Relaxed structures from a DFT study of the Σ3 (774)/(558)[1-10] asymmetric tilt grain boundary in bcc Ta

They can include metastable forms and reference structures, such as a clean host or a free molecule. Learned potentials proposed many of the starting structures, and made any amorphous part.

One form of the boundary (Ta168), relaxed in r2SCAN:
168
Lattice="9.3474 0 0.0014 2.3369 12.4754 0.0015 -4.6 4.9809 26.3369" pbc="T T T"
Ta 0 0 0
Ta 4.674 0 0
Ta 4.681 5.478 0.325
Ta 9.339 5.475 0.289
Ta 4.672 10.952 0.547
Ta 9.341 10.935 0.704
Ta 2.356 3.941 0.91
Ta 6.994 3.957 0.959
Ta 2.356 9.424 1.183
Ta 6.989 9.411 1.156
Ta 9.351 2.401 1.594
Ta 4.68 2.454 1.633
Ta 4.675 7.866 1.825
Ta 9.346 7.885 1.807
Ta 2.354 0.902 2.057
Ta 7.001 0.908 2.181
Ta 2.351 6.29 2.515
Ta 6.998 6.297 2.522
Ta 2.302 11.86 2.75
Ta 7.042 11.858 2.745
Ta 9.346 4.811 3.039
Ta 4.685 4.83 3.309
Ta 4.661 10.346 3.303
Ta 2.294 3.341 3.634
Ta 7.085 3.295 3.695
Ta 2.425 8.735 3.804
Ta 6.915 8.743 3.802
Ta 9.333 10.158 3.808
Ta 4.706 1.95 4.514
Ta 9.354 7.139 4.501
Ta 4.679 7.361 4.617
Ta 0.051 1.728 4.671
Ta 4.766 12.751 4.662
Ta 9.252 12.791 4.902
Ta 2.394 11.183 5.436
Ta 6.846 11.196 5.46
Ta 2.512 5.769 5.578
Ta 6.887 5.792 5.564
Ta 0.065 4.357 5.723
Ta 2.55 2.727 6.304
Ta 1.6 8.549 6.324
Ta 7.724 8.54 6.319
Ta 7.043 2.831 6.38
Ta 4.638 9.518 6.586
Ta 9.238 10.778 6.86
Ta 4.253 12.55 7.241
Ta 4.701 6.713 7.314
Ta 0.029 6.482 7.409
Ta 1.316 12.993 7.383
Ta 4.753 3.917 7.462
Ta 7.435 13.295 7.468
Ta 0.251 2.863 7.921
Ta 2.404 10.513 8.319
Ta 6.857 10.525 8.311
Ta 2.326 4.803 8.601
Ta 7.136 4.856 8.615
Ta 2.462 7.597 8.649
Ta 6.918 7.618 8.657
Ta 2.609 2.018 9.184
Ta 7.022 2.134 9.247
Ta 0.007 8.854 9.33
Ta 9.276 11.706 9.519
Ta 4.759 11.579 9.654
Ta 4.68 8.818 9.826
Ta 4.707 5.965 10.048
Ta 0.043 5.955 10.136
Ta 4.726 3.206 10.369
Ta 2.409 12.88 10.355
Ta 0.071 3.186 10.553
Ta 7.043 12.823 10.669
Ta 2.32 9.93 11.037
Ta 7.074 9.903 11.061
Ta 2.375 7.073 11.313
Ta 7.033 7.066 11.327
Ta 7.001 4.245 11.582
Ta 2.428 4.254 11.581
Ta 9.415 13.849 11.944
Ta 4.708 13.873 11.961
Ta 0.026 11.047 12.246
Ta 4.723 11.001 12.292
Ta 0.015 8.225 12.443
Ta 4.719 8.156 12.568
Ta 0.026 5.332 12.848
Ta 4.708 5.321 12.945
Ta 4.712 2.502 13.156
Ta 2.376 14.956 13.182
Ta 2.38 12.138 13.392
Ta 7.062 12.127 13.489
Ta 2.369 9.303 13.769
Ta 7.073 9.234 13.895
Ta 2.365 6.458 14.045
Ta 7.062 6.411 14.091
Ta -2.327 3.61 14.393
Ta 2.38 3.586 14.376
Ta 0.087 13.213 14.756
Ta 4.66 13.204 14.756
Ta 0.055 10.393 15.01
Ta 4.713 10.385 15.024
Ta 4.768 7.529 15.3
Ta 0.014 7.555 15.276
Ta 0.045 4.636 15.669
Ta 7.017 14.273 15.784
Ta 4.68 4.579 15.982
Ta 2.362 14.253 15.968
Ta 7.045 11.504 16.201
Ta 2.381 11.494 16.289
Ta 2.409 8.64 16.511
Ta 2.33 5.879 16.683
Ta -2.188 5.753 16.818
Ta 7.081 8.605 17.007
Ta 0.066 15.325 17.09
Ta 4.479 15.441 17.153
Ta 0.17 9.841 17.68
Ta 4.627 9.862 17.688
Ta -0.048 12.603 17.722
Ta 4.763 12.656 17.737
Ta 0.231 6.933 18.026
Ta 4.684 6.946 18.018
Ta 6.837 14.596 18.416
Ta -0.347 4.164 18.87
Ta 7.059 10.977 18.929
Ta 2.335 13.542 18.875
Ta 5.772 4.466 18.954
Ta 2.387 10.746 19.024
Ta 2.836 4.909 19.096
Ta -2.15 6.681 19.477
Ta 2.45 7.941 19.751
Ta -0.636 8.918 20.018
Ta 5.488 8.909 20.013
Ta 0.045 14.627 19.958
Ta 4.538 14.732 20.033
Ta 7.023 13.102 20.614
Ta 0.201 11.667 20.773
Ta 4.577 11.69 20.759
Ta 0.242 6.263 20.877
Ta 4.695 6.276 20.901
Ta -2.164 4.667 21.435
Ta 2.322 4.707 21.675
Ta 2.41 10.098 21.72
Ta 7.037 15.731 21.666
Ta -2.265 10.32 21.836
Ta 2.382 15.509 21.823
Ta -2.245 7.301 22.529
Ta 0.174 8.715 22.535
Ta 4.664 8.724 22.533
Ta 0.003 14.163 22.643
Ta 4.794 14.118 22.703
Ta 2.428 7.112 23.035
Ta 2.403 12.629 23.028
Ta -2.258 12.648 23.298
Ta 0.046 5.601 23.592
Ta 4.786 5.599 23.588
Ta 0.09 11.162 23.815
Ta 4.737 11.169 23.822
Ta 0.087 16.551 24.156
Ta 4.734 16.557 24.281
Ta -2.257 9.574 24.53
Ta 2.414 9.593 24.512
Ta 2.409 15.005 24.704
Ta -2.263 15.058 24.743
Ta 0.099 8.048 25.181
Ta 4.733 8.035 25.154
Ta 0.095 13.502 25.378
Ta 4.732 13.517 25.427
Ta -2.252 6.523 25.633
Ta 2.416 6.507 25.79
Ta -2.25 11.984 26.048
Ta 2.407 11.981 26.012

One form of the boundary (Ta164), relaxed in r2SCAN:
164
Lattice="9.3474 0 0.0005 -2.3369 12.4754 -0.0004 2.387 6.1712 25.7407" pbc="T T T"
Ta 0.006 12.465 0.049
Ta 2.324 5.476 0.293
Ta 7.035 5.46 0.391
Ta 2.331 10.93 0.62
Ta 7.009 10.951 0.609
Ta 0.014 3.941 0.888
Ta 4.677 3.942 0.91
Ta -0.017 9.43 1.286
Ta 4.678 9.398 1.275
Ta 2.337 2.421 1.523
Ta 7.024 2.42 1.495
Ta 2.317 7.911 1.8
Ta 7.015 7.912 1.886
Ta 4.669 0.823 2.182
Ta 9.364 0.819 2.19
Ta -0.046 6.346 2.426
Ta 4.703 6.35 2.449
Ta 4.672 11.812 2.648
Ta -0.001 11.819 2.889
Ta 2.326 4.859 3.076
Ta 2.293 10.338 3.447
Ta 7.043 10.304 3.459
Ta 0.111 3.234 3.564
Ta 4.572 3.248 3.555
Ta 7.016 4.672 3.646
Ta 4.652 8.714 4.09
Ta -0.008 8.8 4.139
Ta 7.02 1.677 4.186
Ta 2.356 1.756 4.297
Ta 2.295 7.272 4.432
Ta 7.02 7.337 4.601
Ta 0.066 5.722 5.176
Ta 4.577 5.713 5.171
Ta 4.706 11.275 5.19
Ta 2.259 12.758 5.292
Ta 7.121 12.828 5.265
Ta -0.014 11.082 5.825
Ta 5.525 3.163 6.07
Ta 8.469 3.187 6.078
Ta 2.325 3.872 6.213
Ta 2.316 9.556 6.177
Ta 6.963 9.595 6.199
Ta 7.008 5.607 6.69
Ta 2.299 6.61 6.919
Ta 0.02 13.595 7.04
Ta 4.689 13.373 7.06
Ta -0.184 7.963 7.218
Ta 4.901 7.753 7.332
Ta 4.603 10.55 7.642
Ta 4.606 4.946 8.06
Ta 9.447 4.99 8.054
Ta 4.617 2.001 8.317
Ta 9.438 2.014 8.303
Ta 2.153 11.666 8.329
Ta 7.122 11.676 8.326
Ta 2.385 8.809 8.882
Ta 7 8.827 8.892
Ta 7.029 3.309 8.961
Ta 7.03 6.103 9.343
Ta 2.396 5.985 9.418
Ta 2.355 3.224 9.48
Ta 4.678 12.797 9.758
Ta -0.005 12.868 9.775
Ta 0.008 10.001 9.886
Ta 4.696 9.942 10.18
Ta 9.401 7.203 10.334
Ta 4.703 7.115 10.481
Ta 9.35 4.289 10.746
Ta 4.74 4.245 10.809
Ta 2.331 13.887 10.994
Ta 7.032 13.915 10.966
Ta 2.302 11.052 11.219
Ta 7.065 11.082 11.237
Ta 2.332 8.232 11.711
Ta 7.076 8.221 11.679
Ta 7.048 5.402 11.997
Ta 2.377 5.357 12.071
Ta 4.682 15.043 12.112
Ta 0.031 14.995 12.259
Ta 4.673 12.182 12.486
Ta 0.015 12.12 12.558
Ta 0.026 9.323 12.87
Ta 4.7 9.323 12.87
Ta 9.384 6.526 13.183
Ta 4.726 6.464 13.255
Ta 9.368 3.651 13.482
Ta 4.717 3.603 13.629
Ta 2.351 13.244 13.744
Ta 7.022 13.289 13.67
Ta 7.067 10.414 14.03
Ta 2.323 10.425 14.062
Ta 2.334 7.564 14.503
Ta 7.098 7.594 14.522
Ta 7.068 4.759 14.747
Ta 2.367 4.731 14.774
Ta 4.659 14.401 14.932
Ta 0.049 14.357 14.995
Ta 4.696 11.531 15.26
Ta -0.002 11.443 15.406
Ta 4.703 8.704 15.561
Ta 9.392 8.645 15.855
Ta 4.721 5.849 15.983
Ta 9.404 5.778 15.965
Ta 7.003 12.661 16.322
Ta 7.044 15.422 16.261
Ta 2.369 12.543 16.398
Ta 2.399 9.818 16.848
Ta 2.37 15.337 16.779
Ta 7.014 9.836 16.858
Ta 2.277 6.97 17.415
Ta 7.246 6.98 17.412
Ta -0.039 16.632 17.437
Ta 4.782 16.645 17.424
Ta -0.048 13.656 17.687
Ta 4.793 13.7 17.681
Ta 4.796 8.096 18.099
Ta 4.498 10.893 18.409
Ta 9.583 10.683 18.523
Ta 9.379 5.051 18.701
Ta 4.71 5.273 18.681
Ta 7.1 12.036 18.822
Ta 2.391 13.039 19.051
Ta 2.436 9.051 19.541
Ta 7.074 14.774 19.528
Ta 7.083 9.09 19.564
Ta 0.93 15.459 19.662
Ta 3.874 15.483 19.67
Ta 9.413 7.564 19.916
Ta 7.14 5.888 20.448
Ta 2.278 5.818 20.476
Ta 4.693 7.371 20.55
Ta 4.822 12.933 20.569
Ta 9.333 12.924 20.564
Ta 2.379 11.309 21.14
Ta 7.104 11.374 21.309
Ta 7.043 16.89 21.444
Ta 9.407 9.846 21.602
Ta 2.379 16.969 21.555
Ta 4.747 9.932 21.65
Ta 2.383 13.974 22.094
Ta 4.827 15.398 22.186
Ta 9.288 15.412 22.177
Ta 2.356 8.342 22.282
Ta 7.106 8.308 22.294
Ta 7.073 13.787 22.665
Ta 9.401 6.827 22.851
Ta 4.727 6.834 23.093
Ta 4.696 12.296 23.292
Ta 9.445 12.3 23.315
Ta 0.035 17.827 23.551
Ta 4.73 17.823 23.558
Ta 2.384 10.734 23.855
Ta 7.082 10.735 23.941
Ta 2.375 16.226 24.246
Ta 7.062 16.225 24.218
Ta 4.721 9.248 24.466
Ta 9.416 9.216 24.455
Ta 4.722 14.704 24.831
Ta 9.385 14.705 24.853
Ta 2.39 7.695 25.131
Ta 7.068 7.716 25.121
Ta 2.364 13.186 25.35
Ta 7.075 13.17 25.448
Ta 9.394 6.181 25.692
